Relaxed structures: GaSb/In0.25Al0.0625Ga0.6875As0.375Sb0.625 on GaSb(001)

Each layer is strained to the substrate's lattice, and an alloy is one quasirandom cell.

Bulk In0.25Al0.0625Ga0.6875As0.375Sb0.625, strained in its (001) plane (1 Al, 6 As, 11 Ga, 4 In and 10 Sb atoms), relaxed in r2SCAN+rVV10:
32
Lattice="8.6394 0 0 0 8.6394 0 0 0 11.9672" pbc="T T T"
Al 0.027 4.47 0.596
Ga 4.288 4.462 0.628
Ga 4.397 8.503 0.717
Ga 8.569 8.509 0.705
Sb 6.465 4.43 2.091
As 6.47 8.505 2.075
Sb 2.173 4.367 2.198
Sb 2.179 8.594 2.196
In 6.442 2.039 3.583
Ga 6.437 6.584 3.617
Ga 2.212 2.156 3.709
Ga 2.196 6.484 3.748
Sb 8.607 6.521 5.095
Sb 0.056 2.125 5.205
Sb 4.342 6.516 5.264
Sb 4.285 2.133 5.379
Ga 4.394 4.378 6.822
In 8.549 4.374 6.815
In 0.03 8.584 6.927
Ga 4.296 8.585 6.919
As 6.377 4.461 8.294
As 6.381 8.516 8.287
Sb 2.24 4.341 8.378
As 2.262 8.584 8.385
In 6.443 2.165 9.613
Ga 2.203 2.03 9.733
Ga 6.434 6.502 9.764
Ga 2.193 6.573 9.854
As 8.625 6.524 11.135
Sb 0.055 2.125 11.24
As 4.329 6.514 11.19
Sb 4.273 2.134 11.312

A superlattice of the two layers (2 Al, 7 As, 41 Ga, 5 In and 41 Sb atoms), relaxed in r2SCAN:
96
Lattice="8.6394 0 0 0 8.6394 0 0 0 36.2796" pbc="T T T"
Ga 0.013 0.004 0.823
Ga 4.308 0.003 0.812
Ga 4.331 4.326 0.781
Ga 8.63 4.324 0.794
Sb 6.477 0.019 2.323
Sb 2.164 4.334 2.307
Sb 6.477 4.31 2.323
Sb 2.164 8.631 2.349
Ga 2.162 2.173 3.84
Ga 6.48 6.484 3.834
Ga 6.478 2.164 3.86
Ga 2.162 6.472 3.861
Sb 0.005 2.165 5.372
Sb 4.316 2.165 5.373
Sb 4.327 6.478 5.37
Sb 8.634 6.478 5.37
Ga 0 0.001 6.893
Ga 4.32 0 6.89
Ga 4.322 4.322 6.896
Ga 8.638 4.322 6.897
Sb 6.479 0 8.417
Sb 2.161 4.323 8.413
Sb 6.479 4.321 8.416
Sb 2.162 8.638 8.413
Ga 2.163 2.162 9.931
Ga 6.478 2.164 9.935
Ga 2.162 6.479 9.936
Ga 6.478 6.477 9.941
Sb 0.002 2.163 11.449
Sb 4.319 2.165 11.457
Sb 0.004 6.475 11.457
Sb 4.317 6.473 11.466
Ga 4.323 0.002 12.971
Ga 8.637 0.002 12.964
Ga 0.009 4.315 12.981
Ga 4.312 4.315 12.998
Sb 2.156 0.007 14.481
Sb 2.152 4.307 14.532
Sb 6.488 4.319 14.499
Sb 6.483 8.635 14.491
Ga 6.488 2.155 16.01
Ga 2.151 6.504 16.01
Ga 6.49 6.479 16.021
Ga 2.152 2.128 16.052
Sb 4.34 2.136 17.538
Sb 4.314 6.488 17.518
Sb 8.619 2.13 17.573
Sb 0.009 6.492 17.554
Ga 4.307 4.319 19.01
Al 0.016 4.319 19.076
Ga 4.391 8.624 19.075
Ga 8.571 8.623 19.127
Sb 6.444 4.395 20.527
As 6.453 8.555 20.466
Sb 2.192 0.018 20.587
Sb 2.202 4.292 20.602
In 6.434 2.032 22.039
Ga 6.424 6.602 21.984
Ga 2.208 6.484 22.072
Ga 2.227 2.148 22.175
Sb 8.617 6.528 23.44
Sb 0.058 2.127 23.637
Sb 4.331 6.522 23.634
Sb 4.289 2.13 23.826
Ga 4.391 4.395 25.216
In 8.55 4.402 25.2
In 0.033 8.565 25.317
Ga 4.294 8.57 25.318
As 6.376 4.471 26.677
As 6.38 8.508 26.672
Sb 2.241 4.351 26.768
As 2.262 8.577 26.775
In 6.435 2.165 27.991
Ga 2.208 2.028 28.113
Ga 6.427 6.503 28.146
Ga 2.197 6.576 28.243
As 8.619 6.528 29.488
Sb 0.053 2.122 29.606
As 4.33 6.518 29.581
Sb 4.272 2.133 29.709
Al 0.028 4.479 30.897
Ga 4.283 4.472 30.987
Ga 8.56 8.498 31.026
Ga 4.401 8.495 31.089
Sb 6.492 4.443 32.406
As 6.496 8.492 32.436
Sb 2.139 4.391 32.523
Sb 2.145 8.575 32.525
In 6.488 2.062 33.886
Ga 2.154 2.158 33.977
Ga 6.493 6.56 33.977
Ga 2.152 6.487 34.112
Sb 0.065 2.15 35.572
Sb 4.256 2.149 35.556
Sb 4.353 6.502 35.55
Sb 8.611 6.499 35.573
